Relaxed point defects in FeGa4Si3Ni24 (Pm-3m)

Each is one defect in a periodic cell, named by the atoms that it adds and removes. Nearby atoms may have rearranged, and its site needn't be the most stable one. Unless it was free, the lattice is the bulk crystal's, which may come from another functional.

One interstitial H atom (Fe2Ga8HNi48Si6, net moment 19.3 μB), relaxed in r2SCAN with the lattice free:
65
Lattice="-7.0213 -7.0213 -0.0007 -0.0007 7.0213 -7.0213 7.0213 -0.0007 -7.0213" pbc="T T T"
Ni -1.745 -0.015 -12.264
Ni 0.021 1.756 -12.266
Ni 1.785 3.5 -12.276
Ni 3.537 5.248 -12.273
Ni -1.735 -1.773 -10.524
Si -3.485 -0.016 -10.523
Ga 0.02 -0.018 -10.528
Ni -1.74 1.745 -10.524
Ni 1.785 1.747 -10.55
Si 0.012 3.507 -10.532
Ga 3.541 3.503 -10.528
Ni 1.785 5.251 -10.524
Ni -1.732 -3.522 -8.772
Ni -3.483 -1.77 -8.772
Ni 0.023 -1.786 -8.781
Ni -5.228 -0.014 -8.78
Ni -1.747 -0.016 -8.781
Ni 1.797 -0.044 -8.783
Ni -3.487 1.746 -8.77
H 1.775 1.737 -8.761
Ni 3.563 1.747 -8.772
Ni -0.006 1.759 -8.783
Ni -1.74 3.5 -8.77
Ni 1.785 3.525 -8.772
Ni 0.021 5.241 -8.781
Ni -1.742 -5.265 -7.008
Si -3.476 -3.515 -7
Ga 0.024 -3.523 -7.011
Ni -5.226 -1.78 -7.008
Ni -1.746 -1.784 -7.01
Ni 1.794 -1.786 -7.009
Fe -6.997 -0.014 -7.011
Ga -3.485 -0.014 -7.011
Fe 0.012 -0.027 -6.998
Ga 3.541 -0.018 -7.006
Ni -5.228 1.755 -7.011
Ni -1.747 1.756 -7.009
Ni 1.797 1.759 -6.98
Si -3.485 3.498 -7.009
Ga 0.02 3.503 -7.006
Ni -1.745 5.239 -7.01
Ni -1.735 -3.524 -5.251
Ni -3.485 -1.773 -5.251
Ni -3.483 1.747 -5.255
Ni -1.735 3.499 -5.252
Ni -3.483 -5.276 -5.247
Ni -5.238 -3.522 -5.247
Ni -6.998 -1.782 -5.242
Ni 0.023 -1.784 -5.241
Ni -5.226 -0.016 -5.244
Ni -1.746 -0.015 -5.241
Ni 1.794 -0.016 -5.239
Ni 0.023 1.756 -5.239
Ni -5.237 -5.276 -3.5
Si -6.999 -3.523 -3.502
Ga -3.486 -3.524 -3.501
Ni -5.238 -1.778 -3.503
Ni -1.735 -1.773 -3.501
Si -3.476 -0.025 -3.51
Ga 0.024 -0.014 -3.501
Ni -1.732 1.747 -3.503
Ni -6.996 -5.266 -1.759
Ni -1.742 -0.016 -1.76
Ni -5.237 -3.525 -1.749
Ni -3.483 -1.778 -1.749
